Relaxed surfaces of UBaPb2Rb2O9 (P-3m1)

Miller indices refer to the conventional cell with roughly a = 6.0 Å, c = 7.4 Å. A slab's termination, or an adsorbate's site, needn't be the most stable one. Unless it was free, the lattice is the bulk crystal's, which may come from another functional.

A (10-10) slab (2 Ba, 18 O, 4 Pb, 4 Rb and 2 U atoms), relaxed in r2SCAN with the first 12 atoms held:
30
Lattice="6.0607 0 0 0 7.4305 0 0 0 26.3975" pbc="T T F"
O 1.589 1.242 11.407
O 4.472 1.242 11.407
O 3.03 6.188 12.239
Pb 0 2.497 12.324
Rb 0 6.15 12.324
O 1.515 3.715 13.199
O 4.546 3.715 13.199
Rb 3.03 1.28 14.074
Pb 3.03 4.934 14.074
O 0 1.242 14.158
O 1.442 6.188 14.991
O 4.619 6.188 14.991
O 5.534 3.852 7.382
Rb 5.983 1.33 8.469
Pb 6.052 4.984 8.881
O 3.009 1.221 9.096
O 1.568 6.05 9.68
O 4.494 6.134 9.749
O 0.045 3.569 10.474
U 3.023 7.418 10.554
Ba 3.035 3.628 10.7
Ba 0.005 3.803 15.697
U 6.053 0.012 15.843
O 3.076 3.862 15.924
O 1.463 1.297 16.649
O 4.598 1.381 16.718
O 6.039 6.21 17.301
Pb 3.022 2.447 17.516
Rb 2.952 6.1 17.929
O 2.503 3.578 19.016

A (10-10) slab (2 Ba, 18 O, 4 Pb, 4 Rb and 2 U atoms), relaxed in r2SCAN with the first 10 atoms held:
30
Lattice="6.0607 0 0 0 7.4305 0 0 0 25.5227" pbc="T T F"
Pb 0 2.497 11.449
Rb 0 6.15 11.449
O 3.03 6.188 11.364
O 1.515 3.715 12.324
O 4.546 3.715 12.324
Rb 3.03 1.28 13.199
Pb 3.03 4.934 13.199
O 0 1.242 13.284
O 1.442 6.188 14.116
O 4.619 6.188 14.116
Pb 0 4.983 7.918
Rb 0 1.182 7.986
O 3.03 1.291 8.248
O 1.568 6.155 8.863
O 4.492 6.155 8.863
O 0 3.56 9.534
U 3.03 -0.001 9.703
Ba 3.03 3.664 9.921
O 1.563 1.24 10.59
O 4.498 1.24 10.59
U 0 0.021 14.949
O 3.03 3.809 14.964
Ba 0 3.791 15.194
O 1.54 1.219 15.754
O 4.52 1.219 15.754
O 0 6.301 16.454
Pb 3.03 2.479 16.646
Rb 3.03 6.048 17.098
O 1.485 3.563 17.448
O 4.576 3.563 17.448

A (01-11) slab (3 Ba, 27 O, 6 Pb, 6 Rb and 3 U atoms), relaxed in r2SCAN with the first 21 atoms held:
45
Lattice="6.0607 0 0 -3.0304 9.0973 0 0 0 28.8092" pbc="T T F"
O 3.03 2.974 12.194
Rb 3.03 6.093 12.237
Rb 0 2.992 12.285
O 0 6.111 12.328
Ba 0 9.091 12.261
O 3.03 9.091 12.261
Pb 0 0.008 14.393
O 1.515 1.508 14.405
O 4.546 1.508 14.405
Pb 3.03 3.008 14.416
O -1.442 4.562 14.441
O 1.442 4.562 14.441
U 0 6.057 14.405
O -1.442 7.551 14.368
O 1.442 7.551 14.368
Rb 3.03 0.024 16.524
Ba 0 3.022 16.548
O 3.03 3.022 16.548
O 0 6.002 16.481
O 0 0.042 16.615
Rb 3.03 6.02 16.572
Rb 0 2.997 8.012
O 3.03 3.02 8.208
O 1.518 1.51 10.115
O 4.543 1.51 10.115
U 3.03 3.037 10.082
O -1.484 4.522 10.056
O 1.484 4.522 10.056
Pb 0 6.072 10.184
O -1.432 7.643 10.233
O 1.432 7.643 10.233
Pb 3.03 9.044 10.187
Pb 3.03 3.003 18.61
O -1.608 7.567 18.632
O 1.608 7.567 18.632
O 1.506 1.496 18.717
O 4.555 1.496 18.717
U 3.03 9.091 18.694
Pb 0 6.023 18.788
O 1.613 4.548 18.854
O 4.448 4.548 18.854
Ba 3.03 6.118 20.57
O 3.03 8.816 20.633
O 0 6.287 20.829
Rb 0 9.033 20.858

A (10-11) slab (6 Ba, 54 O, 12 Pb, 12 Rb and 6 U atoms), relaxed in r2SCAN with the first 34 atoms held:
90
Lattice="6.0607 0 0 0 18.1946 0 0 0 28.7611" pbc="T T F"
O 0 0.006 12.237
Ba 3.03 0.006 12.237
Ba 0 9.104 12.237
O 3.03 9.104 12.237
O 1.589 2.506 12.984
O 4.472 2.506 12.984
Pb 3.03 7.099 12.963
O 1.442 11.604 12.984
O 4.619 11.604 12.984
Pb 0 16.196 12.963
O 3.03 5.016 13.738
Rb 0 5.096 13.69
O 0 14.113 13.738
Rb 3.03 14.193 13.69
U 3.03 3.041 14.381
O 1.515 7.589 14.381
O 4.546 7.589 14.381
U 0 12.138 14.381
O 1.515 16.687 14.381
O 4.546 16.687 14.381
O 3.03 1.066 15.024
O 0 10.163 15.024
Rb 0 0.986 15.071
Rb 3.03 10.083 15.071
O 1.589 3.575 15.777
O 4.472 3.575 15.777
Pb 0 8.08 15.798
O 1.442 12.672 15.777
O 4.619 12.672 15.777
Pb 3.03 17.177 15.798
O 0 6.075 16.524
Ba 3.03 6.075 16.524
Ba 0 15.173 16.524
O 3.03 15.173 16.524
O 3.03 2.323 7.256
Ba 0 3.236 8.105
Pb 3.03 1.016 8.739
Pb 0 10.135 8.701
O 1.332 5.4 8.835
O 4.729 5.4 8.835
O 1.547 14.778 8.995
O 4.513 14.778 8.995
Rb 3.03 7.993 9.314
O 0 8.054 9.409
Rb 0 17.106 9.365
O 3.03 17.311 9.466
O 1.413 1.687 9.904
O 4.647 1.687 9.904
U 0 6.067 10.102
U 3.03 15.133 10.101
O 1.458 10.503 10.202
O 4.603 10.503 10.202
Rb 3.03 4.1 10.765
Rb 0 13.118 10.759
O 0 4.056 10.87
O 3.03 13.197 10.925
Pb 0 2.024 11.519
O 1.451 6.64 11.501
O 4.609 6.64 11.501
Pb 3.03 11.121 11.47
O 1.615 15.776 11.511
O 4.446 15.776 11.511
Pb 0 4.057 17.242
O 1.615 8.501 17.25
O 4.446 8.501 17.25
Pb 3.03 13.155 17.291
O 1.451 17.636 17.26
O 4.609 17.636 17.26
O 3.03 11.079 17.836
O 0 2.025 17.891
Rb 3.03 1.982 17.996
Rb 0 11.158 18.003
O 1.458 13.774 18.559
O 4.603 13.774 18.559
U 0 0.014 18.66
U 3.03 9.144 18.661
O 1.413 4.394 18.857
O 4.647 4.394 18.857
O 3.03 6.965 19.295
Rb 0 7.17 19.396
O 0 16.222 19.352
Rb 3.03 16.283 19.447
O 1.547 9.498 19.766
O 4.513 9.498 19.766
O 1.332 0.681 19.926
O 4.729 0.681 19.926
Pb 3.03 5.066 20.022
Pb 0 14.141 20.06
Ba 0 2.845 20.656
O 3.03 3.759 21.505

A (02-21) slab (5 Ba, 45 O, 10 Pb, 10 Rb and 5 U atoms), relaxed in r2SCAN with the first 29 atoms held:
75
Lattice="6.0607 0 0 -3.0304 15.7606 0 0 0 28.2454" pbc="T T F"
O 1.515 6.125 12.033
O 4.546 6.125 12.033
Ba 0 14.005 12.033
O 3.03 14.005 12.033
Pb 3.03 7.565 12.452
O 3.03 1.131 12.779
Rb 0 1.124 12.872
O -1.442 9.054 12.899
O 1.442 9.054 12.899
U 0 10.502 13.27
O -1.442 11.951 13.641
O 1.442 11.951 13.641
Rb 3.03 4.12 13.669
O 0 4.113 13.761
Pb 3.03 13.439 14.088
Ba 0 6.999 14.508
O 3.03 6.999 14.508
O -1.515 14.879 14.508
O 1.515 14.879 14.508
Pb 3.03 0.559 14.927
O 0 9.885 15.254
Rb 3.03 9.878 15.346
O 1.442 2.047 15.374
O 4.619 2.047 15.374
U 0 3.496 15.745
O 1.442 4.944 16.116
O 4.619 4.944 16.116
Rb 0 12.875 16.143
O 3.03 12.867 16.236
O 1.726 7.529 8.015
O 4.306 7.512 8.016
U 3.025 8.851 8.337
O -1.58 10.273 8.605
O 1.577 10.289 8.599
Rb -0.01 2.426 8.677
O 3.013 2.541 9.001
Pb -0.001 11.676 9.197
O 0.132 5.065 9.6
Ba 2.942 5.35 9.628
O -1.439 13.152 9.689
O 1.43 13.168 9.688
Pb 3.029 14.531 10.015
O 1.52 0.28 10.323
O 4.536 0.292 10.322
Rb -0.012 8.02 10.265
O 3.018 8.238 10.384
U 3.027 1.742 10.769
O 4.475 3.157 11.246
Rb 3.029 11.115 11.199
O 1.582 3.134 11.275
O 0.001 11.085 11.275
Pb -0.009 4.634 11.625
Pb 3.031 6.403 16.58
O -1.502 7.907 16.895
O 1.523 7.915 16.945
O 0.021 15.756 16.929
Ba 3.026 15.75 16.978
Pb 0.004 9.353 17.401
O -0.002 2.926 17.75
O -1.593 10.824 17.762
O 1.588 10.809 17.794
Rb 3.031 2.972 17.878
U 3.031 12.263 18.243
O 3.04 6.048 18.636
Rb 0.007 5.952 18.666
O -1.501 13.679 18.659
O 1.503 13.672 18.665
Pb 0 15.208 18.949
Ba 3.079 8.716 19.14
O 1.506 0.818 19.325
O 4.553 0.81 19.347
O -0.104 8.805 19.428
Pb 0.001 2.168 19.934
O 3.044 11.493 20.024
Rb 0.001 11.547 20.277
